Relaxed point defects in CaGa2O4 (Pna21)

Each is one defect in a periodic cell, named by the atoms that it adds and removes. Nearby atoms may have rearranged, and its site needn't be the most stable one. Unless it was free, the lattice is the bulk crystal's, which may come from another functional.

Y in place of one Ca atom (Ca15Ga32O64Y, charge -1), loosely relaxed in r2SCAN:
112
Lattice="0 7.7279 9.1339 0 7.7279 -9.1339 -10.3278 7.7279 0" pbc="T T T"
O -8.2 14.073 -7.451
O -4.563 10.231 -7.376
Ga -6.37 13.662 -7.444
O -3.05 7.981 -6.203
O -0.45 5.933 -5.963
Ga -9 13.171 -5.999
Ga -3.511 9.778 -5.93
O -1.761 10.414 -5.941
O -5.61 13.295 -5.807
Ca -1.175 7.705 -4.528
Ca -6.339 11.456 -4.503
O -4.18 10.534 -4.378
O -3.089 13.613 -4.443
O -9.416 16.61 -4.39
O -8.247 13.453 -4.327
Ca -1.602 11.916 -4.183
Ca -7.086 15.403 -4.059
O -4.84 7.883 -3.619
O -4.89 15.632 -3.571
O -9.913 11.15 -3.436
O -9.809 19.394 -3.358
Ga -4.202 6.255 -3.028
Ga -3.923 9.357 -2.961
Ga -9.336 12.818 -2.963
Ga -4.228 13.986 -3.049
Ga -9.08 17.793 -2.963
O -0.49 6.205 -2.875
O -2.06 9.207 -2.894
Ga -9.041 9.507 -2.877
O -7.216 17.709 -2.901
O -7.143 9.788 -2.833
O -5.648 12.85 -2.737
O -2.122 11.799 -1.701
O -2.067 4.087 -1.641
O -7.179 15.196 -1.608
O -3.294 6.504 -1.451
Ga -1.643 13.585 -1.457
Ga -1.291 2.416 -1.4
Ga -1.557 5.868 -1.423
Ga -6.367 8.674 -1.441
Ga -1.316 10.132 -1.449
O -8.483 12.8 -1.351
Ga -6.733 13.403 -1.368
O -3.369 14.249 -1.437
Ga -6.438 16.897 -1.401
Ga -6.543 6.056 -1.261
O -4.657 9.542 -1.262
O -9.852 17.369 -1.323
O -4.655 17.38 -1.305
O -9.856 9.699 -1.108
Y -9.157 7.662 -0.106
Ca -4.025 11.515 -0.054
Ca -3.969 3.868 -0.019
Ca -9.108 15.47 0.005
O -0.929 6.712 0.118
O -0.921 14.457 0.061
O -2.121 1.988 0.22
O -6.1 4.877 0.21
O -7.285 9.224 0.193
O -2.122 9.736 0.184
O -6.152 12.573 0.201
O -7.236 17.348 0.21
Ca -8.493 11.275 0.329
Ca -8.476 19.239 0.327
Ca -3.286 7.825 0.375
Ca -3.37 15.583 0.403
O -0.341 11.85 0.864
O -0.301 4.057 0.965
O -5.495 15.276 1.081
O -5.267 7.408 1.422
Ga -0.958 10.238 1.519
Ga -1.23 13.297 1.536
Ga -0.952 2.444 1.568
O -3.06 5.495 1.597
Ga -1.206 5.537 1.559
Ga -6.112 9.038 1.634
O -3.08 13.243 1.567
Ga -6.385 13.761 1.618
Ga -6.085 16.942 1.6
O -9.804 9.049 1.722
O -8.218 14.007 1.72
O -9.802 16.902 1.672
O -4.716 10.237 1.762
O -8.301 11.364 2.842
O -8.344 19.214 2.773
O -3.021 8.034 2.942
Ga -3.915 6.36 3.06
Ga -3.571 9.806 3.141
O -1.864 10.544 3.077
Ga -3.81 14.011 3.132
Ga -8.775 17.437 3.105
O -0.457 5.806 3.237
O -7.025 8.965 3.214
Ga -8.761 9.591 3.155
Ga -8.985 13.073 3.156
O -6.957 16.957 3.204
O -5.578 13.458 3.258
Ca -1.198 7.732 4.511
O -9.418 16.498 4.523
Ca -6.358 11.646 4.641
O -4.184 10.562 4.735
O -8.121 13.48 4.735
O -3.024 13.531 4.748
Ca -7.042 15.437 4.875
Ca -1.76 11.65 5.044
Ga -3.923 9.359 6.142
O -0.674 6.282 6.198
O -2.057 9.306 6.219
Ga -9.207 13.474 6.272
O -5.664 12.916 6.444
O -8.686 15.41 6.825
O -8.402 13.194 7.958

Y in place of one Ca atom (Ca15Ga32O64Y, charge +1), loosely relaxed in HSE06:
112
Lattice="0 7.7279 9.1339 0 7.7279 -9.1339 -10.3278 7.7279 0" pbc="T T T"
Ga -6.354 13.795 -7.565
O -8.226 13.983 -7.521
O -4.63 10.227 -7.384
O -3.138 7.941 -6.193
Ga -3.572 9.727 -5.981
O -1.807 10.304 -5.986
Ga -8.987 13.12 -6.005
O -0.418 5.927 -5.941
O -5.597 13.449 -5.931
Ca -6.326 11.618 -4.567
Ca -1.194 7.7 -4.53
O -4.199 10.545 -4.44
O -8.217 13.484 -4.365
O -3.034 13.545 -4.353
O -9.402 16.514 -4.448
Ca -1.838 11.63 -4.14
Ca -7.008 15.389 -4.121
O -4.841 15.615 -3.561
O -4.871 7.918 -3.487
O -10.024 11.375 -3.515
O -9.997 19.166 -3.525
Ga -4.199 6.298 -2.973
Ga -3.965 9.418 -2.981
Ga -9.124 9.883 -3.004
Ga -9.355 12.998 -2.993
Ga -4.174 14.016 -2.98
Ga -9.132 17.649 -3
O -2.115 9.322 -2.915
O -7.28 9.997 -2.937
O -7.282 17.741 -2.919
O -0.487 6.356 -2.787
O -5.633 12.928 -2.781
O -2.011 4.046 -1.621
O -7.264 7.538 -1.561
O -2.021 11.833 -1.644
O -7.204 15.222 -1.645
Ga -1.335 2.328 -1.435
Ga -1.554 5.833 -1.401
O -3.303 6.439 -1.397
Ga -6.496 9.241 -1.424
O -9.907 9.41 -1.382
O -4.749 9.79 -1.352
Ga -1.331 10.12 -1.412
O -8.451 12.781 -1.43
Ga -6.727 13.442 -1.411
Ga -1.554 13.61 -1.42
O -3.279 14.251 -1.406
Ga -6.498 16.928 -1.419
O -4.73 17.456 -1.352
O -9.888 17.328 -1.348
O -8.549 20.708 -1.328
Ca -3.994 3.845 -0.012
Y -9.114 7.712 -0.041
Ca -3.986 11.571 0.016
Ca -9.16 15.484 0.009
O -6.147 4.895 0.148
O -0.937 6.651 0.149
O -0.83 14.416 0.125
O -2.08 1.909 0.2
O -7.337 9.587 0.211
O -2.125 9.683 0.202
O -6.115 12.639 0.154
O -7.278 17.358 0.202
Ca -3.367 15.528 0.449
Ca -8.518 19.221 0.406
Ca -3.281 7.75 0.45
Ca -8.423 11.593 0.482
O -0.291 4.011 1.005
O -5.481 7.546 0.951
O -0.347 11.78 0.986
O -5.518 15.287 1.006
Ga -0.947 2.403 1.558
Ga -1.186 5.498 1.584
Ga -6.131 9.143 1.563
Ga -0.988 10.168 1.571
O -3.042 13.22 1.615
Ga -1.198 13.272 1.577
Ga -6.367 13.791 1.59
Ga -6.128 16.915 1.572
O -3.04 5.424 1.654
O -9.784 9.026 1.692
O -8.22 13.853 1.664
O -4.701 10.254 1.783
O -9.833 16.835 1.758
O -3.14 7.947 2.92
O -8.298 11.345 2.944
O -8.305 19.145 2.871
O -7.03 8.899 3.124
Ga -8.747 9.558 3.139
O -1.883 10.385 3.136
Ga -8.756 17.354 3.138
O -0.433 5.843 3.229
Ga -3.818 6.23 3.158
Ga -3.611 9.729 3.157
Ga -8.992 13.059 3.179
O -5.593 13.452 3.225
Ga -3.823 13.962 3.156
O -7.004 16.758 3.158
Ca -1.173 7.7 4.559
Ca -6.336 11.625 4.591
O -4.23 10.537 4.712
O -9.372 16.503 4.668
O -8.202 13.493 4.796
O -3.063 13.542 4.79
Ca -1.871 11.619 5.028
Ca -7.011 15.413 4.977
Ga -3.97 9.381 6.142
O -2.116 9.303 6.183
Ga -9.36 13.054 6.161
O -0.472 6.437 6.356
O -5.692 12.972 6.362
Ga -6.751 13.471 7.75

Y in place of one Ca atom (Ca15Ga32O64Y, charge -1), loosely relaxed in HSE06:
112
Lattice="0 7.7279 9.1339 0 7.7279 -9.1339 -10.3278 7.7279 0" pbc="T T T"
Ga -6.339 13.712 -7.482
O -8.187 14.02 -7.487
O -4.593 10.226 -7.351
O -3.067 7.97 -6.192
O -0.413 5.952 -5.981
O -1.791 10.415 -5.954
Ga -8.975 13.172 -6.003
Ga -3.524 9.761 -5.932
O -5.587 13.325 -5.854
Ca -1.157 7.691 -4.514
Ca -6.323 11.495 -4.511
O -4.205 10.517 -4.392
O -3.092 13.558 -4.413
O -9.424 16.628 -4.392
O -8.25 13.487 -4.336
Ca -1.59 11.876 -4.17
Ca -7.073 15.424 -4.05
O -4.822 7.884 -3.624
O -4.869 15.621 -3.554
O -9.91 11.167 -3.452
O -9.793 19.398 -3.383
Ga -4.179 6.273 -3.028
Ga -3.929 9.361 -2.973
Ga -9.326 12.824 -2.979
Ga -4.218 13.986 -3.029
Ga -9.088 17.802 -2.964
O -0.48 6.195 -2.863
O -2.072 9.238 -2.91
Ga -9.068 9.521 -2.87
O -7.23 17.705 -2.897
O -7.17 9.761 -2.837
O -5.66 12.884 -2.758
O -2.106 11.781 -1.66
O -2.071 4.088 -1.614
O -7.176 15.209 -1.589
O -3.255 6.544 -1.477
Ga -1.635 13.562 -1.455
Ga -1.317 2.414 -1.375
Ga -1.546 5.859 -1.422
Ga -6.363 8.71 -1.424
Ga -1.33 10.108 -1.437
O -8.455 12.785 -1.388
Ga -6.729 13.416 -1.376
O -3.353 14.226 -1.429
Ga -6.458 16.917 -1.39
Ga -6.544 6.064 -1.287
O -4.67 9.571 -1.289
O -9.875 17.35 -1.35
O -4.68 17.397 -1.319
O -9.878 9.736 -1.1
Y -9.155 7.691 -0.105
Ca -3.981 3.843 0.009
Ca -4.02 11.504 -0.031
O -0.888 14.423 0.046
Ca -9.116 15.494 0.023
O -0.908 6.681 0.119
O -2.13 1.955 0.234
O -6.067 4.918 0.183
O -7.295 9.276 0.185
O -2.109 9.709 0.198
O -6.116 12.603 0.174
O -7.237 17.39 0.214
Ca -8.516 11.309 0.317
Ca -3.279 7.799 0.388
Ca -3.38 15.548 0.412
Ca -8.449 19.303 0.356
O -0.322 11.835 0.911
O -0.319 4.034 0.975
O -5.514 15.288 1.064
O -5.307 7.464 1.314
Ga -0.961 10.232 1.532
Ga -1.198 13.301 1.535
Ga -0.964 2.429 1.576
O -3.038 5.5 1.612
Ga -1.186 5.526 1.561
Ga -6.128 9.07 1.624
O -3.04 13.253 1.574
Ga -6.372 13.762 1.6
Ga -6.105 16.937 1.602
O -9.821 9.045 1.739
O -8.208 13.951 1.69
O -9.811 16.901 1.692
O -4.718 10.237 1.781
O -8.329 19.206 2.813
O -8.311 11.357 2.856
O -3.06 8.004 2.976
Ga -3.871 6.308 3.1
Ga -3.584 9.78 3.149
O -1.877 10.504 3.084
Ga -3.791 13.988 3.136
Ga -8.784 17.436 3.115
O -0.434 5.809 3.223
O -7.051 8.931 3.186
Ga -8.768 9.59 3.155
Ga -8.969 13.07 3.159
O -5.547 13.424 3.213
O -6.993 16.906 3.182
Ca -1.191 7.716 4.527
O -9.442 16.523 4.531
O -4.198 10.536 4.734
Ca -6.351 11.68 4.66
O -8.123 13.519 4.731
O -3.019 13.51 4.749
Ca -7.043 15.473 4.911
Ca -1.764 11.619 5.051
Ga -3.936 9.363 6.149
O -0.699 6.236 6.184
O -2.072 9.32 6.24
Ga -9.219 13.487 6.265
O -5.644 12.949 6.431
O -8.792 15.418 6.844
O -8.37 13.185 7.915

Ge in place of one Ga atom (Ca16Ga31GeO64, charge +1), loosely relaxed in r2SCAN:
112
Lattice="0 7.7279 9.1339 0 7.7279 -9.1339 -10.3278 7.7279 0" pbc="T T T"
Ga -6.384 13.777 -7.551
O -8.245 13.875 -7.515
O -4.669 10.279 -7.364
O -3.133 7.958 -6.233
Ga -3.603 9.74 -5.974
Ga -9.006 13.074 -5.986
O -0.453 5.864 -5.895
O -1.84 10.337 -5.944
O -5.618 13.457 -5.897
Ca -1.199 7.734 -4.589
Ca -6.354 11.599 -4.572
O -4.205 10.562 -4.407
O -8.196 13.495 -4.37
O -3.021 13.573 -4.362
O -9.394 16.53 -4.405
Ca -1.925 11.619 -4.107
Ca -7.002 15.394 -4.126
O -4.839 7.908 -3.56
O -9.976 11.416 -3.6
O -4.827 15.649 -3.593
O -10.002 19.174 -3.54
Ga -4.196 6.276 -3.009
Ga -3.958 9.395 -2.968
Ga -9.103 9.931 -2.983
Ga -9.361 13.043 -3.003
Ga -4.191 14.029 -3.003
Ga -9.1 17.635 -2.952
O -2.093 9.326 -2.912
O -7.239 9.988 -2.928
O -7.25 17.751 -2.926
O -0.488 6.424 -2.796
O -5.629 12.91 -2.777
O -2.008 4.097 -1.666
O -2.035 11.839 -1.66
O -7.197 15.233 -1.668
O -7.235 7.48 -1.648
O -8.474 20.497 -1.507
Ga -1.302 2.393 -1.411
Ga -1.57 5.89 -1.414
O -3.345 6.451 -1.402
Ga -6.489 9.186 -1.405
Ga -1.34 10.12 -1.387
O -8.482 12.831 -1.417
Ga -6.73 13.446 -1.408
Ga -1.575 13.611 -1.369
O -3.281 14.294 -1.441
Ga -6.468 16.933 -1.415
O -9.848 9.628 -1.314
O -4.708 9.689 -1.3
O -9.877 17.374 -1.307
O -4.689 17.436 -1.316
Ca -3.961 3.868 -0.014
Ca -9.127 7.796 0.042
Ca -3.994 11.571 0.02
Ca -9.133 15.471 -0.008
O -6.158 4.879 0.135
O -0.969 6.723 0.144
O -2.107 2.021 0.221
O -7.291 9.604 0.218
O -2.147 9.721 0.228
O -6.135 12.617 0.156
O -0.935 14.449 0.153
O -7.288 17.344 0.199
Ca -3.323 7.792 0.423
Ca -8.465 11.526 0.418
Ca -3.317 15.567 0.432
Ca -8.484 19.239 0.449
O -5.498 7.54 0.99
O -0.341 11.787 0.971
O -5.489 15.278 0.988
O -0.275 4.092 1.085
Ga -0.96 2.464 1.599
O -3.077 5.441 1.635
Ga -1.226 5.575 1.59
Ga -6.126 9.162 1.586
Ga -0.959 10.163 1.581
O -3.076 13.176 1.626
Ga -1.216 13.277 1.587
Ga -6.376 13.794 1.584
O -8.235 13.904 1.647
Ga -6.128 16.903 1.572
O -9.831 9.087 1.796
O -4.691 10.288 1.82
O -9.824 16.794 1.766
O -3.123 7.95 2.894
O -8.288 19.099 2.892
O -8.268 11.396 2.961
Ga -3.843 6.248 3.15
Ga -9.045 13.073 3.103
Ga -3.849 13.981 3.141
O -6.999 8.995 3.183
Ga -8.75 9.605 3.177
Ga -3.578 9.733 3.17
O -1.811 10.314 3.186
O -6.995 16.711 3.166
Ga -8.753 17.314 3.162
O -0.463 5.913 3.25
O -5.633 13.475 3.25
Ca -1.191 7.778 4.518
Ca -6.285 11.536 4.512
O -4.158 10.562 4.737
O -9.358 16.482 4.72
O -8.294 13.517 4.804
O -3.034 13.571 4.76
Ca -1.832 11.666 5.002
Ca -7 15.412 4.997
Ge -9.368 13.014 6.124
O -2.059 9.284 6.223
Ga -3.917 9.384 6.167
O -5.674 12.917 6.301
O -0.415 6.379 6.371
Ga -6.701 13.449 7.715

Ge in place of one Ga atom (Ca16Ga31GeO64, charge -1), loosely relaxed in r2SCAN:
112
Lattice="0 7.7279 9.1339 0 7.7279 -9.1339 -10.3278 7.7279 0" pbc="T T T"
Ga -6.378 13.742 -7.542
O -8.228 13.888 -7.476
O -4.64 10.134 -7.432
O -3.044 7.977 -6.198
Ga -3.575 9.748 -5.995
O -1.859 10.447 -6.027
Ga -9.024 13.069 -5.987
O -0.473 5.845 -5.909
O -5.594 13.374 -5.906
Ca -6.366 11.531 -4.589
Ca -1.228 7.663 -4.545
O -4.193 10.556 -4.426
O -8.211 13.445 -4.357
O -3.038 13.599 -4.401
O -9.379 16.322 -4.316
Ca -7.088 15.408 -4.154
Ca -1.908 11.662 -4.141
O -4.872 15.659 -3.686
O -4.866 7.91 -3.567
O -10.007 11.364 -3.531
O -10.217 19.018 -3.207
Ga -4.231 14.045 -3.055
Ga -4.219 6.269 -3.024
Ga -3.945 9.384 -2.984
Ga -9.101 9.864 -2.987
Ga -9.367 13.006 -2.984
O -2.091 9.335 -2.927
Ga -9.156 17.537 -2.904
O -7.308 17.776 -2.877
O -0.546 6.317 -2.819
O -7.266 10.074 -2.849
O -5.651 12.909 -2.814
O -7.198 7.437 -1.725
O -7.159 15.247 -1.701
O -2.071 4.075 -1.642
O -2.187 11.886 -1.62
Ga -6.469 9.119 -1.452
Ga -1.298 10.232 -1.455
O -3.332 14.4 -1.502
Ga -1.322 2.374 -1.438
Ga -1.603 5.868 -1.395
O -3.348 6.503 -1.423
O -8.508 12.924 -1.373
Ga -6.717 13.468 -1.418
Ga -1.637 13.658 -1.418
Ga -6.484 16.951 -1.409
O -8.505 20.539 -1.353
O -9.864 9.583 -1.312
O -4.701 9.652 -1.308
O -4.693 17.417 -1.348
O -9.899 17.26 -1.227
Ca -3.977 3.82 -0.003
Ca -9.133 7.692 0.022
Ca -4.021 11.563 0.015
Ca -9.134 15.467 0.044
O -6.106 4.882 0.143
O -0.969 6.693 0.148
O -6.128 12.631 0.104
O -0.999 14.468 0.144
O -2.083 1.968 0.204
O -7.299 9.465 0.18
O -2.142 9.757 0.171
Ca -8.479 11.363 0.261
O -7.244 17.275 0.254
Ca -3.349 7.858 0.394
Ca -3.372 15.565 0.433
Ca -8.496 19.164 0.451
O -0.344 11.821 0.921
O -0.267 4.044 0.971
O -5.477 7.555 1.18
O -5.446 15.1 1.182
Ga -0.981 10.205 1.538
Ga -0.922 2.424 1.568
O -3.069 5.428 1.617
Ga -1.209 5.509 1.572
O -3.103 13.183 1.627
Ga -1.248 13.281 1.567
Ga -6.127 16.736 1.637
Ga -6.228 9.182 1.651
Ga -6.517 13.577 1.704
O -4.733 10.256 1.804
O -9.844 16.863 1.771
O -9.78 9.049 1.862
O -8.166 14.524 1.925
O -7.655 12.015 2.328
O -3.07 7.972 2.887
O -8.34 19.094 2.894
Ga -8.917 13.201 3.042
Ga -3.849 6.279 3.102
Ga -3.588 9.749 3.148
O -1.869 10.442 3.115
Ga -3.876 14.042 3.117
O -0.411 5.823 3.213
O -7.185 9.163 3.219
Ga -8.725 17.282 3.156
O -6.908 16.886 3.29
Ge -8.957 9.855 3.366
O -5.619 13.549 3.395
Ca -1.173 7.676 4.545
Ca -6.376 11.575 4.465
O -4.197 10.57 4.709
O -9.33 16.428 4.71
O -8.264 13.286 4.806
O -3.033 13.598 4.751
Ca -6.979 15.213 4.859
Ca -1.85 11.688 4.997
Ga -3.948 9.375 6.12
O -2.08 9.304 6.173
Ga -9.412 12.929 6.195
O -0.503 6.369 6.336
O -5.652 12.864 6.328
Ga -6.747 13.382 7.701

Ge in place of one Ga atom (Ca16Ga31GeO64, atomic moments summing to 0.7 μB), loosely relaxed in r2SCAN:
112
Lattice="0 7.7279 9.1339 0 7.7279 -9.1339 -10.3278 7.7279 0" pbc="T T T"
Ga -6.389 13.784 -7.544
O -8.247 13.864 -7.509
O -4.68 10.278 -7.355
O -3.128 7.958 -6.22
Ga -3.602 9.743 -5.973
O -1.853 10.357 -5.972
Ga -9.014 13.068 -5.99
O -0.461 5.859 -5.9
O -5.622 13.463 -5.888
Ca -1.217 7.69 -4.554
Ca -6.36 11.59 -4.585
O -4.207 10.565 -4.411
O -8.194 13.445 -4.369
O -3.029 13.574 -4.37
O -9.346 16.317 -4.316
Ca -1.858 11.65 -4.119
Ca -7.038 15.377 -4.14
O -4.842 7.914 -3.564
O -10.007 11.394 -3.578
O -4.843 15.647 -3.61
O -10.018 19.104 -3.523
Ga -4.202 6.289 -2.99
Ga -3.95 9.402 -2.974
Ga -9.111 9.912 -2.986
Ga -9.37 13.025 -3.008
Ga -4.201 14.028 -3.011
Ga -9.119 17.604 -2.955
O -2.091 9.307 -2.914
O -7.251 10.007 -2.935
O -7.256 17.752 -2.924
O -0.516 6.372 -2.792
O -5.65 12.917 -2.801
O -7.201 7.491 -1.66
O -7.194 15.233 -1.669
O -2.048 4.081 -1.643
O -2.068 11.83 -1.646
Ga -1.321 2.378 -1.411
Ga -1.581 5.868 -1.392
O -3.336 6.48 -1.395
Ga -6.482 9.197 -1.425
Ga -1.337 10.129 -1.398
O -8.487 12.846 -1.423
Ga -6.73 13.45 -1.417
Ga -1.579 13.615 -1.407
O -3.318 14.262 -1.431
Ga -6.484 16.938 -1.417
O -8.484 20.554 -1.404
O -9.867 9.604 -1.323
O -4.707 9.707 -1.312
O -9.888 17.339 -1.29
O -4.703 17.441 -1.32
Ca -3.974 3.861 -0.005
Ca -9.122 7.734 -0.002
Ca -3.997 11.57 0.022
Ca -9.145 15.475 -0.012
O -6.127 12.625 0.14
O -0.957 14.44 0.149
O -2.107 1.968 0.219
O -6.11 4.901 0.154
O -0.967 6.712 0.151
O -7.309 9.607 0.178
O -2.158 9.716 0.221
O -7.294 17.341 0.206
Ca -3.343 7.798 0.441
Ca -8.485 11.512 0.38
Ca -3.313 15.527 0.434
Ca -8.494 19.244 0.434
O -0.322 4.059 0.993
O -0.344 11.777 0.976
O -5.482 15.278 0.994
O -5.518 7.576 1.058
Ga -0.956 2.438 1.586
O -3.074 5.451 1.638
Ga -1.212 5.548 1.588
Ga -6.218 9.19 1.602
Ga -0.979 10.16 1.579
O -3.082 13.178 1.63
Ga -1.221 13.267 1.578
Ga -6.38 13.789 1.576
O -8.229 13.981 1.618
Ga -6.133 16.896 1.574
O -9.779 9.089 1.799
O -4.756 10.287 1.833
O -9.856 16.78 1.784
O -8.11 11.468 2.745
O -3.124 7.965 2.907
O -8.308 19.087 2.895
Ga -3.847 6.259 3.148
O -7.203 8.987 3.148
Ga -8.961 13.109 3.106
Ga -3.847 13.982 3.147
O -0.421 5.861 3.231
Ga -3.613 9.745 3.166
O -1.869 10.383 3.156
O -5.625 13.492 3.243
O -6.996 16.718 3.174
Ga -8.761 17.301 3.159
Ge -8.884 9.753 3.285
Ca -6.331 11.621 4.55
Ca -1.184 7.709 4.558
O -4.204 10.571 4.732
O -9.361 16.467 4.717
O -8.2 13.449 4.769
O -3.043 13.573 4.773
Ca -1.86 11.656 5.02
Ca -7.015 15.378 4.996
Ga -9.364 13.009 6.14
O -2.087 9.304 6.204
Ga -3.949 9.391 6.155
O -0.486 6.396 6.342
O -5.652 12.907 6.345
Ga -6.734 13.434 7.729

Ge in place of one Ga atom (Ca16Ga31GeO64, charge +1), relaxed in HSE06:
112
Lattice="0 7.7279 9.1339 0 7.7279 -9.1339 -10.3278 7.7279 0" pbc="T T T"
Ga -6.375 13.796 -7.543
O -8.229 13.88 -7.511
O -4.673 10.224 -7.365
O -3.168 7.932 -6.212
Ga -3.626 9.71 -5.961
Ga -9.01 13.094 -5.996
O -0.443 5.909 -5.929
O -1.86 10.293 -5.947
O -5.6 13.48 -5.903
Ca -1.251 7.695 -4.56
Ca -6.348 11.624 -4.569
O -9.408 16.584 -4.489
O -4.235 10.549 -4.423
O -8.238 13.53 -4.375
O -3.03 13.542 -4.36
Ca -1.881 11.615 -4.107
Ca -6.936 15.332 -4.11
O -10.015 11.432 -3.564
O -4.788 15.643 -3.599
O -10.015 19.164 -3.578
O -4.864 7.918 -3.549
Ga -4.188 6.32 -2.978
Ga -3.988 9.41 -2.973
Ga -9.136 9.944 -2.989
Ga -9.373 13.05 -3.008
Ga -4.172 14.026 -2.997
Ga -9.116 17.706 -2.976
O -7.272 17.719 -2.968
O -2.136 9.323 -2.922
O -7.283 10.021 -2.93
O -0.496 6.416 -2.793
O -5.679 12.997 -2.836
O -7.192 15.248 -1.665
O -2.022 4.098 -1.61
O -7.222 7.506 -1.633
O -2.032 11.824 -1.638
Ga -1.325 2.39 -1.405
Ga -1.561 5.883 -1.409
O -3.289 6.527 -1.416
Ga -6.522 9.22 -1.425
Ga -1.353 10.107 -1.411
O -8.472 12.854 -1.441
Ga -6.727 13.467 -1.417
Ga -1.565 13.606 -1.401
O -3.299 14.243 -1.423
Ga -6.504 16.953 -1.424
O -9.914 17.293 -1.382
O -8.45 20.514 -1.436
O -9.879 9.618 -1.33
O -4.759 9.753 -1.336
O -4.736 17.467 -1.348
Ca -4.007 3.846 0.01
Ca -9.164 7.729 -0.041
Ca -3.991 11.555 0.035
Ca -9.156 15.489 -0.003
O -6.11 12.628 0.117
O -2.097 1.952 0.222
O -6.114 4.917 0.161
O -0.932 6.672 0.15
O -7.308 9.636 0.208
O -2.133 9.693 0.215
O -0.952 14.422 0.152
O -7.292 17.372 0.193
Ca -8.491 11.56 0.368
Ca -3.34 15.516 0.442
Ca -3.295 7.765 0.458
Ca -8.475 19.282 0.457
O -5.483 7.553 1.005
O -0.329 11.775 1.004
O -5.529 15.269 0.978
O -0.287 4.037 1.092
Ga -6.139 9.158 1.536
Ga -1.005 2.447 1.6
Ga -1.197 5.543 1.593
Ga -0.977 10.164 1.579
O -3.066 13.165 1.635
Ga -1.214 13.263 1.577
O -8.22 13.764 1.636
Ga -6.362 13.762 1.57
Ga -6.151 16.886 1.562
O -3.047 5.439 1.651
O -9.819 9.088 1.821
O -4.739 10.271 1.843
O -9.843 16.805 1.773
O -3.13 7.956 2.921
O -8.306 19.112 2.932
O -8.319 11.276 2.997
O -7.147 8.849 3.072
Ge -8.764 9.564 3.15
O -1.875 10.38 3.144
Ga -3.836 13.945 3.149
O -7.038 16.686 3.136
O -0.428 5.884 3.232
Ga -3.82 6.245 3.159
Ga -3.602 9.732 3.176
Ga -9.01 13.058 3.161
O -5.602 13.425 3.21
Ga -8.772 17.328 3.157
Ca -1.17 7.708 4.59
Ca -6.282 11.666 4.639
O -4.208 10.554 4.729
O -9.382 16.515 4.713
O -8.195 13.468 4.763
O -3.055 13.56 4.782
Ca -1.865 11.64 5.019
Ca -7.037 15.421 5.004
Ga -9.355 13.041 6.142
O -2.094 9.331 6.218
Ga -3.944 9.402 6.162
O -0.457 6.423 6.382
O -5.629 12.947 6.385
Ga -6.731 13.458 7.746

Ge in place of one Ga atom (Ca16Ga31GeO64, charge -1), relaxed in HSE06:
112
Lattice="0 7.7279 9.1339 0 7.7279 -9.1339 -10.3278 7.7279 0" pbc="T T T"
Ga -6.363 13.759 -7.562
O -8.215 13.846 -7.506
O -4.661 10.152 -7.401
O -9.851 16.693 -7.236
O -3.061 7.97 -6.181
Ga -3.592 9.738 -5.987
O -1.888 10.444 -6.028
Ga -9.005 13.084 -5.985
O -0.446 5.857 -5.927
O -5.575 13.371 -5.945
Ca -6.368 11.539 -4.591
Ca -1.201 7.644 -4.54
O -4.208 10.533 -4.419
O -8.209 13.479 -4.366
O -3.035 13.562 -4.382
O -9.389 16.356 -4.311
Ca -1.9 11.616 -4.117
Ca -7.095 15.453 -4.127
O -4.824 7.894 -3.551
O -4.867 15.639 -3.646
O -9.995 11.376 -3.548
O -10.14 19.079 -3.358
Ga -4.195 6.26 -3.005
Ga -3.957 9.383 -2.974
Ga -9.118 9.87 -2.995
Ga -9.354 13.004 -2.997
Ga -4.219 14.033 -3.038
O -2.107 9.337 -2.906
O -7.277 10.014 -2.891
Ga -9.164 17.597 -2.925
O -7.314 17.756 -2.893
O -0.524 6.31 -2.801
O -5.653 12.923 -2.809
O -7.187 7.453 -1.694
O -7.175 15.259 -1.677
O -2.054 4.054 -1.618
O -2.133 11.847 -1.595
O -3.313 14.33 -1.485
Ga -1.339 2.345 -1.417
Ga -1.582 5.839 -1.394
O -3.317 6.485 -1.422
Ga -6.491 9.144 -1.436
Ga -1.344 10.167 -1.4
O -8.472 12.881 -1.415
Ga -6.713 13.486 -1.419
Ga -1.608 13.624 -1.418
Ga -6.505 16.966 -1.403
O -4.724 17.439 -1.358
O -8.48 20.523 -1.405
O -9.89 9.562 -1.342
O -4.734 9.689 -1.326
O -9.92 17.313 -1.264
Ca -3.985 3.799 0.02
Ca -9.143 7.718 0.044
Ca -4.035 11.56 0.029
Ca -9.151 15.514 0.04
O -6.09 4.908 0.124
O -0.941 6.645 0.143
O -6.114 12.663 0.104
O -0.969 14.421 0.135
O -2.091 1.924 0.215
O -7.32 9.527 0.178
O -2.152 9.694 0.212
O -7.262 17.34 0.242
Ca -8.458 11.442 0.306
Ca -3.345 7.781 0.429
Ca -3.37 15.512 0.44
Ca -8.504 19.233 0.455
O -0.269 3.995 0.993
O -0.367 11.787 0.952
O -5.514 7.575 1.104
O -5.482 15.16 1.094
Ga -0.94 2.388 1.587
O -3.036 5.434 1.628
Ga -1.176 5.479 1.574
Ga -6.236 9.187 1.628
Ga -1 10.185 1.569
O -3.082 13.197 1.645
Ga -1.23 13.269 1.569
Ga -6.145 16.769 1.611
Ga -6.487 13.636 1.684
O -4.754 10.255 1.819
O -8.17 14.508 1.834
O -9.864 16.856 1.791
O -7.62 12.057 2.371
O -3.123 7.95 2.908
O -8.35 19.102 2.907
Ga -8.88 13.262 3.041
Ga -3.828 6.235 3.128
O -1.902 10.403 3.13
O -0.369 5.863 3.183
O -7.21 9.096 3.173
Ga -3.62 9.728 3.156
Ga -3.837 14.023 3.155
Ga -8.741 17.296 3.155
Ge -8.961 9.822 3.342
O -6.935 16.878 3.259
O -5.594 13.612 3.367
Ca -6.379 11.639 4.46
Ca -1.169 7.664 4.555
O -4.229 10.546 4.707
O -9.363 16.457 4.696
O -8.237 13.393 4.791
O -3.022 13.557 4.772
Ca -6.946 15.29 4.902
Ca -1.854 11.632 5.017
Ga -3.976 9.376 6.126
O -2.112 9.309 6.186
Ga -9.39 12.973 6.154
O -0.498 6.372 6.343
O -5.65 12.896 6.322
Ga -6.741 13.399 7.693
